Relaxed crystal structures

ZnMnCrTe3 (I4mm), relaxed in r2SCAN+rVV10:
{"group": "I4mm", "cell": {"a": 4.045, "c": 17.258}, "sites": [["Zn", "2a", 0, 0, 0], ["Mn", "2a", 0, 0, 0.3297], ["Cr", "2a", 0, 0, 0.6641], ["Te", "2a", 0, 0, 0.1643], ["Te", "2a", 0, 0, 0.499], ["Te", "2a", 0, 0, 0.8279]]}

ZnMnCrTe3 (Imm2), relaxed in r2SCAN+rVV10:
{"group": "Imm2", "cell": {"a": 4.285, "b": 4.291, "c": 19.278}, "sites": [["Zn", "2a", 0, 0, 0], ["Mn", "2a", 0, 0, 0.3355], ["Cr", "2a", 0, 0, 0.6651], ["Te", "2b", 0, 0.5, 0.0798], ["Te", "2b", 0, 0.5, 0.4206], ["Te", "2b", 0, 0.5, 0.7503]]}

ZnMnCrTe3 (R3m), relaxed in r2SCAN+rVV10:
{"group": "R3m", "cell": {"a": 4.127, "c": 30.767}, "sites": [["Zn", "3a", 0, 0, 0.0868], ["Mn", "3a", 0, 0, 0.522], ["Cr", "3a", 0, 0, 0.6249], ["Te", "3a", 0, 0, 0.0034], ["Te", "3a", 0, 0, 0.7941], ["Te", "3a", 0, 0, 0.2375]]}

MnCrTe2 (P2/c), relaxed in r2SCAN+rVV10:
{"group": "P2/c", "cell": {"a": 6.445, "b": 3.995, "c": 7.445, "beta": 94.84}, "sites": [["Mn", "2e", 0, 0.2347, 0.25], ["Cr", "2f", 0.5, 0.2457, 0.25], ["Te", "4g", 0.25, 0.2531, 0.5881]]}

ZnMnCrTe3 (P4mm), relaxed in r2SCAN+rVV10:
{"group": "P4mm", "cell": {"a": 4.213, "c": 18.568}, "sites": [["Zn", "2c", 0.5, 0, 0], ["Mn", "2c", 0.5, 0, 0.3351], ["Cr", "2c", 0.5, 0, 0.6692], ["Te", "1a", 0, 0, 0.0901], ["Te", "1b", 0.5, 0.5, 0.244], ["Te", "1a", 0, 0, 0.4262], ["Te", "1b", 0.5, 0.5, 0.5769], ["Te", "1a", 0, 0, 0.7616], ["Te", "1b", 0.5, 0.5, 0.9099]]}

CrTe (Fm-3m), relaxed in r2SCAN+rVV10:
{"group": "Fm-3m", "cell": {"a": 5.703}, "sites": [["Cr", "4a", 0, 0, 0], ["Te", "4b", 0.5, 0.5, 0.5]]}

ZnMnCrTe3 (P3m1), relaxed in r2SCAN+rVV10:
{"group": "P3m1", "cell": {"a": 4.159, "c": 130.574}, "sites": [["Zn", "1a", 0, 0, 0.0196], ["Zn", "1b", "1/3", "2/3", 0.047], ["Zn", "1c", "2/3", "1/3", 0.0745], ["Zn", "1a", 0, 0, 0.1019], ["Zn", "1b", "1/3", "2/3", 0.1294], ["Zn", "1c", "2/3", "1/3", 0.1568], ["Zn", "1a", 0, 0, 0.1842], ["Zn", "1b", "1/3", "2/3", 0.2117], ["Zn", "1c", "2/3", "1/3", 0.2391], ["Zn", "1a", 0, 0, 0.2665], ["Zn", "1b", "1/3", "2/3", 0.294], ["Zn", "1c", "2/3", "1/3", 0.3214], ["Zn", "1a", 0, 0, 0.3488], ["Mn", "1a", 0, 0, 0.4942], ["Mn", "1a", 0, 0, 0.5193], ["Mn", "1a", 0, 0, 0.5442], ["Mn", "1a", 0, 0, 0.5691], ["Mn", "1a", 0, 0, 0.5941], ["Mn", "1a", 0, 0, 0.619], ["Mn", "1a", 0, 0, 0.644], ["Mn", "1a", 0, 0, 0.6689], ["Mn", "1a", 0, 0, 0.6939], ["Mn", "1a", 0, 0, 0.7188], ["Mn", "1a", 0, 0, 0.7438], ["Mn", "1a", 0, 0, 0.7687], ["Mn", "1a", 0, 0, 0.7936], ["Cr", "1c", "2/3", "1/3", 0.3718], ["Cr", "1b", "1/3", "2/3", 0.3958], ["Cr", "1a", 0, 0, 0.4203], ["Cr", "1c", "2/3", "1/3", 0.4447], ["Cr", "1b", "1/3", "2/3", 0.4692], ["Cr", "1a", 0, 0, 0.8176], ["Cr", "1b", "1/3", "2/3", 0.8423], ["Cr", "1c", "2/3", "1/3", 0.8666], ["Cr", "1a", 0, 0, 0.8911], ["Cr", "1b", "1/3", "2/3", 0.9155], ["Cr", "1c", "2/3", "1/3", 0.94], ["Cr", "1a", 0, 0, 0.9643], ["Cr", "1b", "1/3", "2/3", 0.9893], ["Te", "1a", 0, 0, -0.0004], ["Te", "1b", "1/3", "2/3", 0.027], ["Te", "1c", "2/3", "1/3", 0.0545], ["Te", "1a", 0, 0, 0.0819], ["Te", "1b", "1/3", "2/3", 0.1094], ["Te", "1c", "2/3", "1/3", 0.1368], ["Te", "1a", 0, 0, 0.1642], ["Te", "1b", "1/3", "2/3", 0.1917], ["Te", "1c", "2/3", "1/3", 0.2191], ["Te", "1a", 0, 0, 0.2465], ["Te", "1b", "1/3", "2/3", 0.274], ["Te", "1c", "2/3", "1/3", 0.3014], ["Te", "1a", 0, 0, 0.3289], ["Te", "1b", "1/3", "2/3", 0.3576], ["Te", "1a", 0, 0, 0.3836], ["Te", "1c", "2/3", "1/3", 0.408], ["Te", "1b", "1/3", "2/3", 0.4325], ["Te", "1a", 0, 0, 0.4571], ["Te", "1c", "2/3", "1/3", 0.4815], ["Te", "1b", "1/3", "2/3", 0.5067], ["Te", "1c", "2/3", "1/3", 0.5317], ["Te", "1b", "1/3", "2/3", 0.5566], ["Te", "1c", "2/3", "1/3", 0.5816], ["Te", "1b", "1/3", "2/3", 0.6065], ["Te", "1c", "2/3", "1/3", 0.6315], ["Te", "1b", "1/3", "2/3", 0.6564], ["Te", "1c", "2/3", "1/3", 0.6814], ["Te", "1b", "1/3", "2/3", 0.7063], ["Te", "1c", "2/3", "1/3", 0.7313], ["Te", "1b", "1/3", "2/3", 0.7562], ["Te", "1c", "2/3", "1/3", 0.7811], ["Te", "1b", "1/3", "2/3", 0.806], ["Te", "1c", "2/3", "1/3", 0.83], ["Te", "1a", 0, 0, 0.8545], ["Te", "1b", "1/3", "2/3", 0.8789], ["Te", "1c", "2/3", "1/3", 0.9033], ["Te", "1a", 0, 0, 0.9278], ["Te", "1b", "1/3", "2/3", 0.9521], ["Te", "1c", "2/3", "1/3", 0.9767]]}

ZnMnCrTe3 (P1), relaxed in r2SCAN+rVV10:
{"group": "P1", "cell": {"a": 4.424, "b": 4.161, "c": 10.268, "alpha": 100.69, "beta": 72.69, "gamma": 124.13}, "sites": [["Zn", "1a", 0.5865, 0.5, 0.827], ["Mn", "1a", 0.5531, 0.3044, 0.1668], ["Cr", "1a", 0.3936, 0.3182, 0.4886], ["Te", "1a", -0.0226, 0.0019, 0.0057], ["Te", "1a", 0.129, 0.6378, 0.3322], ["Te", "1a", 0.6847, -0.028, 0.6578]]}

ZnMnCrTe3 (Pm), relaxed in r2SCAN+rVV10:
{"group": "Pm", "cell": {"a": 5.856, "b": 4.132, "c": 12.582, "beta": 90.06}, "sites": [["Cr", "1a", 0.5, 0, 0.005], ["Cr", "1b", -0.0038, 0.5, 0.1526], ["Mn", "1a", 0.495, 0, 0.3235], ["Mn", "1b", -0.0032, 0.5, 0.4708], ["Zn", "1b", 0.3041, 0.5, 0.6611], ["Zn", "1a", 0.8037, 0, 0.8219], ["Te", "1a", 0.0149, 0, 0.0064], ["Te", "1b", 0.4998, 0.5, 0.1599], ["Te", "1a", -0.001, 0, 0.3116], ["Te", "1b", 0.512, 0.5, 0.4754], ["Te", "1a", 0.0157, 0, 0.6412], ["Te", "1b", 0.5159, 0.5, 0.8405]]}

ZnMnCrTe3 (P3m1), relaxed in r2SCAN+rVV10:
{"group": "P3m1", "cell": {"a": 4.191, "c": 40.266}, "sites": [["Zn", "1a", 0, 0, 0], ["Zn", "1a", 0, 0, 0.2658], ["Zn", "1b", "1/3", "2/3", 0.0888], ["Zn", "1c", "2/3", "1/3", 0.1773], ["Mn", "1b", "1/3", "2/3", 0.6755], ["Mn", "1b", "1/3", "2/3", 0.7556], ["Mn", "1b", "1/3", "2/3", 0.8358], ["Mn", "1b", "1/3", "2/3", 0.9095], ["Cr", "1b", "1/3", "2/3", 0.3633], ["Cr", "1b", "1/3", "2/3", 0.4428], ["Cr", "1b", "1/3", "2/3", 0.5206], ["Cr", "1b", "1/3", "2/3", 0.5992], ["Te", "1a", 0, 0, 0.065], ["Te", "1a", 0, 0, 0.3306], ["Te", "1a", 0, 0, 0.4817], ["Te", "1a", 0, 0, 0.6368], ["Te", "1a", 0, 0, 0.7976], ["Te", "1b", "1/3", "2/3", 0.1536], ["Te", "1b", "1/3", "2/3", 0.9758], ["Te", "1c", "2/3", "1/3", 0.2421], ["Te", "1c", "2/3", "1/3", 0.4038], ["Te", "1c", "2/3", "1/3", 0.559], ["Te", "1c", "2/3", "1/3", 0.7171], ["Te", "1c", "2/3", "1/3", 0.8793]]}
